Relaxed structures from a DFT study of O2 adsorbed on amorphous SiO2 with 2.1 OSiMe3 and 2.1 OH per nm²

They can include metastable forms and reference structures, such as a clean host or a free molecule. Learned potentials proposed many of the starting structures, and made any amorphous part.

A slab (C9H36O60Si32), relaxed in r2SCAN+rVV10 with the first 34 atoms held:
137
Lattice="12.0481 0 0 -0.1842 12.0409 0 0 0 31" pbc="T T F"
H 6.495 8.504 5
H 1.397 2.37 5.221
H 5.891 4.253 5.189
H 11.44 11.547 5.236
O 0.269 11.591 5.618
O 0.771 2.226 5.933
O 8.161 3.645 6.092
H 10.633 4.226 6.212
Si 6.606 3.958 6.436
Si 6.571 8.685 6.449
Si 0.771 0.764 6.654
O 7.192 10.182 6.744
H 2.94 4.14 6.884
Si 9.444 3.98 7.027
O 5.941 2.668 7.147
O 7.549 7.546 7.092
O 5.076 8.57 7.086
O 2.237 0.405 7.21
O 6.488 5.182 7.481
O 9.145 0.083 7.704
O 11.695 0.874 7.784
O 9.067 5.368 7.81
O 3.884 10.753 7.875
O 9.703 2.679 7.951
Si 7.654 6.183 7.968
Si 7.948 10.878 8
Si 3.326 0.06 8.346
Si 10.2 1.178 8.301
Si 4.285 9.267 8.312
O 8.806 9.659 8.647
O 2.967 8.441 8.835
O 6.863 11.426 9.101
O 5.329 9.28 9.562
O 2.308 11.819 9.685
Si 3.015 4.296 8.332
O 3.024 5.893 8.453
O 4.473 1.161 8.66
Si 5.365 2.513 8.666
O 4.384 3.743 8.991
O 1.805 3.605 9.163
O 7.318 6.439 9.528
Si 2.857 7.017 9.57
O 6.537 2.613 9.8
O 10.337 1.093 9.907
Si 9.203 9.471 10.21
O 1.415 6.781 10.274
O 10.684 10.018 10.465
O 11.738 3.253 10.568
O 4.144 7.023 10.572
Si 1.305 3.317 10.681
O 9.011 7.963 10.721
Si 7.102 11.476 10.701
O 9.043 3.162 10.795
Si 10.457 2.348 10.939
Si 4.968 8.395 10.91
Si 7.605 2.429 11.007
Si 7.668 7.078 10.966
Si 2.011 0.294 11.138
O 7.937 0.849 11.078
O 8.178 10.352 11.103
O 1.982 1.928 11.221
O 0.319 11.836 11.362
O 6.412 7.986 11.505
O 1.693 4.58 11.655
Si 1.166 6.127 11.745
O 5.848 11.267 11.699
O 3.962 9.244 11.846
Si 11.412 10.616 11.778
O 7.965 6.003 12.118
O 11.698 6.169 12.318
O 0.251 9.376 12.313
O 2.758 11.62 12.264
O 10.722 1.82 12.435
O 7.094 2.768 12.51
O 1.942 7.192 12.715
O 10.311 11.24 12.82
Si 3.359 10.268 12.945
Si 1.143 8.486 13.336
H 7.959 10.245 13.328
Si 5.947 11.222 13.345
Si 10.285 0.69 13.499
Si 8.31 6.231 13.707
Si 7.335 1.84 13.84
H 4.281 3.468 13.836
O 9.714 7.054 13.796
O 7.139 10.235 13.838
O 6.21 0.69 13.884
O 8.745 1.04 13.885
Si 11.245 6.566 13.855
O 2.269 9.507 13.878
O 4.564 10.657 13.934
H 5.267 4.927 14.012
H 6.98 7.985 14.222
O 8.608 4.844 14.436
O 7.132 7.059 14.449
O 0.09 7.849 14.38
C 4.678 4.186 14.558
H 7.958 4.183 14.723
O 11.181 0.74 14.824
O 11.541 5.329 14.814
H 3.83 4.716 15.001
O 7.102 2.775 15.134
H 10.504 9.67 15.223
H 0.46 2.617 15.682
H 1.878 3.66 15.757
H 9.047 10.516 15.762
H 1.257 10.927 15.778
H 4.463 1.215 15.904
Si 5.697 3.36 15.878
C 10.093 10.311 16.006
Si 11.066 11.882 16.233
C 0.942 3.407 16.26
Si 11.888 4.9 16.376
H 1.57 0.425 16.634
C 0.812 11.538 16.567
C 4.802 1.931 16.655
H 9.737 3.741 16.742
H 6.78 5.436 16.663
H 1.656 6.56 16.684
H 10.1 9.733 16.934
C 6.296 4.58 17.14
H 3.923 2.288 17.198
H 1.19 3.009 17.248
C 10.285 4.538 17.247
H 9.645 5.424 17.246
C 0.732 6.308 17.21
H 0.117 7.21 17.242
H 9.459 1.138 17.332
H 5.44 1.4 17.366
H 0.936 10.998 17.509
C 10.483 0.855 17.59
H 5.459 4.96 17.73
H 11.043 1.771 17.779
H 7.011 4.121 17.827
H 0.993 6.043 18.238
H 10.45 4.24 18.285
H 10.446 0.284 18.521

A slab (C9H36O60Si32), relaxed in r2SCAN+rVV10 with the first 34 atoms held:
137
Lattice="12.0481 0 0 -0.1842 12.0409 0 0 0 31" pbc="T T F"
H 6.495 8.504 5
H 1.397 2.37 5.221
H 5.891 4.253 5.189
H 11.44 11.547 5.236
O 0.269 11.591 5.618
O 0.771 2.226 5.933
O 8.161 3.645 6.092
H 10.633 4.226 6.212
Si 6.606 3.958 6.436
Si 6.571 8.685 6.449
Si 0.771 0.764 6.654
O 7.192 10.182 6.744
H 2.94 4.14 6.884
Si 9.444 3.98 7.027
O 5.941 2.668 7.147
O 7.549 7.546 7.092
O 5.076 8.57 7.086
O 2.237 0.405 7.21
O 6.488 5.182 7.481
O 9.145 0.083 7.704
O 11.695 0.874 7.784
O 9.067 5.368 7.81
O 3.884 10.753 7.875
O 9.703 2.679 7.951
Si 7.654 6.183 7.968
Si 7.948 10.878 8
Si 3.326 0.06 8.346
Si 10.2 1.178 8.301
Si 4.285 9.267 8.312
O 8.806 9.659 8.647
O 2.967 8.441 8.835
O 6.863 11.426 9.101
O 5.329 9.28 9.562
O 2.308 11.819 9.685
Si 3.015 4.297 8.332
O 3.022 5.893 8.454
O 4.473 1.162 8.66
Si 5.365 2.513 8.666
O 4.384 3.743 8.991
O 1.805 3.604 9.163
O 7.319 6.439 9.528
Si 2.855 7.018 9.571
O 6.537 2.612 9.798
O 10.338 1.093 9.907
Si 9.203 9.472 10.21
O 1.414 6.781 10.276
O 10.683 10.02 10.468
O 11.738 3.254 10.567
O 4.143 7.023 10.572
Si 1.306 3.318 10.681
O 9.011 7.963 10.721
Si 7.102 11.477 10.701
O 9.043 3.163 10.792
Si 10.458 2.349 10.938
Si 4.968 8.395 10.91
Si 7.606 2.429 11.005
Si 7.668 7.078 10.966
Si 2.011 0.295 11.138
O 7.937 0.849 11.079
O 8.178 10.352 11.103
O 1.983 1.928 11.221
O 0.319 11.836 11.364
O 6.412 7.986 11.505
O 1.694 4.58 11.655
Si 1.167 6.127 11.747
O 5.847 11.266 11.698
O 3.962 9.244 11.846
Si 11.41 10.618 11.781
O 7.965 6.004 12.118
O 11.7 6.164 12.325
O 0.246 9.378 12.319
O 2.759 11.621 12.264
O 10.721 1.824 12.435
O 7.095 2.77 12.508
O 1.942 7.194 12.716
O 10.309 11.245 12.821
Si 3.359 10.269 12.945
Si 1.142 8.487 13.338
H 7.96 10.248 13.327
Si 5.948 11.222 13.344
Si 10.285 0.696 13.502
Si 8.307 6.237 13.707
Si 7.334 1.844 13.839
H 4.277 3.394 13.763
O 9.713 7.056 13.796
O 7.14 10.235 13.837
O 6.212 0.69 13.88
O 8.746 1.05 13.891
H 5.237 4.873 13.917
Si 11.243 6.566 13.861
O 2.268 9.509 13.878
O 4.565 10.657 13.934
H 6.983 7.997 14.218
O 8.598 4.85 14.441
O 7.13 7.071 14.443
O 0.091 7.848 14.383
C 4.649 4.137 14.473
H 7.945 4.191 14.728
O 11.185 0.746 14.824
O 11.532 5.333 14.827
H 3.784 4.665 14.885
O 7.085 2.781 15.13
H 10.528 9.674 15.223
H 0.459 2.64 15.726
Si 5.657 3.362 15.833
H 1.867 3.694 15.831
H 9.064 10.51 15.757
H 1.27 10.953 15.785
H 4.45 1.202 15.889
C 10.111 10.312 16.004
Si 11.072 11.891 16.233
C 0.922 3.435 16.313
Si 11.854 4.92 16.399
H 1.57 0.451 16.643
C 4.77 1.938 16.629
H 6.686 5.477 16.589
C 0.819 11.56 16.573
H 9.706 3.745 16.745
H 1.604 6.597 16.728
H 10.119 9.735 16.933
C 6.212 4.622 17.075
H 3.881 2.295 17.155
C 10.242 4.551 17.249
H 9.595 5.431 17.235
C 0.671 6.341 17.238
H 9.449 1.13 17.325
H 1.15 3.041 17.307
H 0.049 7.239 17.25
H 5.407 1.43 17.358
H 0.945 11.021 17.515
C 10.475 0.858 17.587
H 5.358 4.997 17.644
H 11.025 1.78 17.779
H 6.925 4.192 17.783
H 10.397 4.262 18.292
H 0.914 6.087 18.273
H 10.439 0.287 18.519
